Relaxed crystal structures

RbVTeO6 (Ima2), relaxed in r2SCAN+U:
{"group": "Ima2", "cell": {"a": 7.089, "b": 9.801, "c": 7.273}, "sites": [["Rb", "4b", 0.25, 0.6215, 0], ["Te", "4a", 0, 0, 0.0212], ["V", "4b", 0.25, 0.2625, 0.2347], ["O", "4b", 0.25, 0.9189, 0.0219], ["O", "4b", 0.25, 0.3181, 0.025], ["O", "8c", 0.0634, 0.1265, 0.2103], ["O", "8c", 0.0614, 0.1256, 0.831]]}

TlVTeO6 (Ima2), relaxed in r2SCAN+U:
{"group": "Ima2", "cell": {"a": 7.089, "b": 9.722, "c": 7.375}, "sites": [["Tl", "4b", 0.25, 0.6244, 0.99], ["Te", "4a", 0, 0, 0.0574], ["V", "4b", 0.25, 0.2653, 0.2704], ["O", "4b", 0.25, 0.9177, 0.0617], ["O", "4b", 0.25, 0.3237, 0.0656], ["O", "8c", 0.0641, 0.1264, 0.2457], ["O", "8c", 0.0615, 0.1276, 0.8724]]}

KVTeO6 (Ima2), relaxed in r2SCAN+U:
{"group": "Ima2", "cell": {"a": 7.06, "b": 9.239, "c": 8.013}, "sites": [["K", "4b", 0.25, 0.6367, 0.99], ["Te", "4a", 0, 0, 0.1119], ["V", "4b", 0.25, 0.2762, 0.3184], ["O", "4b", 0.25, 0.9115, 0.1173], ["O", "4b", 0.25, 0.3647, 0.147], ["O", "8c", 0.0667, 0.1316, 0.2855], ["O", "8c", 0.0622, 0.1369, 0.9454]]}

Rb2V2WTeO12 (C2), relaxed in r2SCAN+U:
{"group": "I2", "cell": {"a": 9.911, "b": 7.299, "c": 7.136, "beta": 91.82}, "sites": [["Rb", "4c", 0.6213, 0, 0.2552], ["Te", "2a", 0, 0.0414, 0], ["W", "2b", 0, 0.007, 0.5], ["V", "4c", 0.2509, 0.2472, 0.2718], ["O", "4c", 0.9266, 0.0421, 0.2486], ["O", "4c", 0.315, 0.0414, 0.259], ["O", "4c", 0.1256, 0.2299, 0.0668], ["O", "4c", 0.1276, 0.2178, 0.4368], ["O", "4c", 0.1252, 0.8508, 0.06], ["O", "4c", 0.1257, 0.8473, 0.4318]]}

TlVTeO6 (Cc), relaxed in r2SCAN+U:
{"group": "Cc", "cell": {"a": 12.384, "b": 7.05, "c": 12.276, "beta": 110.29}, "sites": [["Tl", "4a", 0.3365, 0.2788, 0.4375], ["Tl", "4a", 0.711, 0.7188, 0.0638], ["Te", "4a", 0.0048, 0.7556, 0.0136], ["Te", "4a", 0.0068, 0.5038, 0.2657], ["V", "4a", 0.029, 0.999, 0.2682], ["V", "4a", 0.2666, 0.7247, 0.256], ["O", "4a", 0.9644, 0.5518, 0.1003], ["O", "4a", 0.1622, 0.9387, 0.2971], ["O", "4a", 0.9725, 0.9456, 0.1088], ["O", "4a", 0.1654, 0.5593, 0.2973], ["O", "4a", 0.1634, 0.7512, 0.1082], ["O", "4a", 0.9727, 0.7562, 0.2969], ["O", "4a", 0.0444, 0.4521, 0.4299], ["O", "4a", 0.8487, 0.0629, 0.232], ["O", "4a", 0.0398, 0.0517, 0.4233], ["O", "4a", 0.8479, 0.4396, 0.2345], ["O", "4a", 0.846, 0.2445, 0.4205], ["O", "4a", 0.0405, 0.2494, 0.2358]]}

KVTeO6 (Cc), relaxed in r2SCAN+U:
{"group": "Cc", "cell": {"a": 12.357, "b": 7.027, "c": 12.258, "beta": 110.38}, "sites": [["K", "4a", 0.358, 0.2712, 0.42], ["K", "4a", 0.7303, 0.7276, 0.0429], ["Te", "4a", 0.0259, 0.7558, 0.9894], ["Te", "4a", 0.0267, 0.5019, 0.2404], ["V", "4a", 0.0506, 0.996, 0.2452], ["V", "4a", 0.288, 0.7211, 0.2327], ["O", "4a", 0.984, 0.55, 0.0745], ["O", "4a", 0.1843, 0.9372, 0.2732], ["O", "4a", 0.9939, 0.9468, 0.0838], ["O", "4a", 0.1862, 0.556, 0.2721], ["O", "4a", 0.185, 0.7483, 0.0832], ["O", "4a", 0.9933, 0.7552, 0.2714], ["O", "4a", 0.0654, 0.4534, 0.4054], ["O", "4a", 0.8698, 0.0596, 0.2072], ["O", "4a", 0.063, 0.0525, 0.3993], ["O", "4a", 0.8679, 0.4386, 0.2089], ["O", "4a", 0.8671, 0.2429, 0.3956], ["O", "4a", 0.0617, 0.248, 0.2099]]}

AgVTeO6 (Cc), relaxed in r2SCAN+U:
{"group": "Cc", "cell": {"a": 12.359, "b": 7.056, "c": 12.384, "beta": 110.51}, "sites": [["Ag", "4a", 0.44, 0.2535, 0.455], ["Ag", "4a", 0.6718, 0.5355, 0.9659], ["Te", "4a", 0.9298, 0.7552, 0.9535], ["Te", "4a", 0.9241, 0.5006, 0.2043], ["V", "4a", -0.0524, 0.994, 0.203], ["V", "4a", 0.186, 0.7133, 0.2024], ["O", "4a", 0.8916, 0.5443, 0.0389], ["O", "4a", 0.0824, 0.9363, 0.237], ["O", "4a", 0.8938, 0.9426, 0.0482], ["O", "4a", 0.0835, 0.5583, 0.231], ["O", "4a", 0.0877, 0.7547, 0.0486], ["O", "4a", 0.8954, 0.7548, 0.2363], ["O", "4a", -0.0315, 0.4514, 0.3685], ["O", "4a", 0.774, 0.0621, 0.1814], ["O", "4a", -0.0347, 0.0469, 0.3675], ["O", "4a", 0.766, 0.4399, 0.1657], ["O", "4a", 0.7697, 0.2606, 0.3609], ["O", "4a", -0.0395, 0.2467, 0.1753]]}

KAgV2Te2O12 (Cc), relaxed in r2SCAN+U:
{"group": "Cc", "cell": {"a": 12.329, "b": 7.037, "c": 12.317, "beta": 110.43}, "sites": [["K", "4a", 0.3668, 0.2963, 0.4092], ["Ag", "4a", 0.7584, 0.582, 0.0116], ["Te", "4a", 0.0282, 0.7533, 0.9884], ["Te", "4a", 0.0237, 0.5044, 0.2397], ["V", "4a", 0.0491, 0.9982, 0.2392], ["V", "4a", 0.2847, 0.7181, 0.2351], ["O", "4a", 0.986, 0.549, 0.0746], ["O", "4a", 0.1849, 0.9401, 0.2732], ["O", "4a", 0.9953, 0.9438, 0.0843], ["O", "4a", 0.1847, 0.557, 0.2691], ["O", "4a", 0.1873, 0.7485, 0.0834], ["O", "4a", 0.9947, 0.7582, 0.2705], ["O", "4a", 0.0639, 0.4546, 0.4033], ["O", "4a", 0.8738, 0.0645, 0.2159], ["O", "4a", 0.0661, 0.0492, 0.4032], ["O", "4a", 0.8638, 0.4448, 0.2035], ["O", "4a", 0.8665, 0.2513, 0.3978], ["O", "4a", 0.0597, 0.2492, 0.2129]]}

KAgV2Te2O12 (Cm), relaxed in r2SCAN+U:
{"group": "Im", "cell": {"a": 8.306, "b": 7.067, "c": 8.994, "beta": 89.9}, "sites": [["K", "2a", 0.9677, 0, 0.6349], ["Ag", "2a", 0.4019, 0, 0.7886], ["Te", "4b", 0.1107, 0.7503, -0.0003], ["V", "2a", 0.319, 0, 0.2812], ["V", "2a", 0.8162, 0, 0.2185], ["O", "2a", 0.1177, 0, 0.9073], ["O", "2a", 0.6106, 0, 0.5928], ["O", "2a", 0.1669, 0, 0.3888], ["O", "2a", 0.6562, 0, 0.1238], ["O", "4b", 0.2728, 0.1836, 0.1381], ["O", "4b", 0.7836, 0.1847, 0.3684], ["O", "4b", 0.9454, 0.1879, 0.1369], ["O", "4b", 0.456, 0.1869, 0.3551]]}

KAgV2Te2O12 (P-3), relaxed in r2SCAN+U:
{"group": "P-3", "cell": {"a": 5.106, "c": 10.953}, "sites": [["K", "1a", 0, 0, 0], ["Ag", "1b", 0, 0, 0.5], ["V", "2d", "1/3", "2/3", 0.2606], ["Te", "2d", "2/3", "1/3", 0.2767], ["O", "6g", 0.3905, -0.002, 0.1725], ["O", "6g", 0.6107, -0.0117, 0.3674]]}
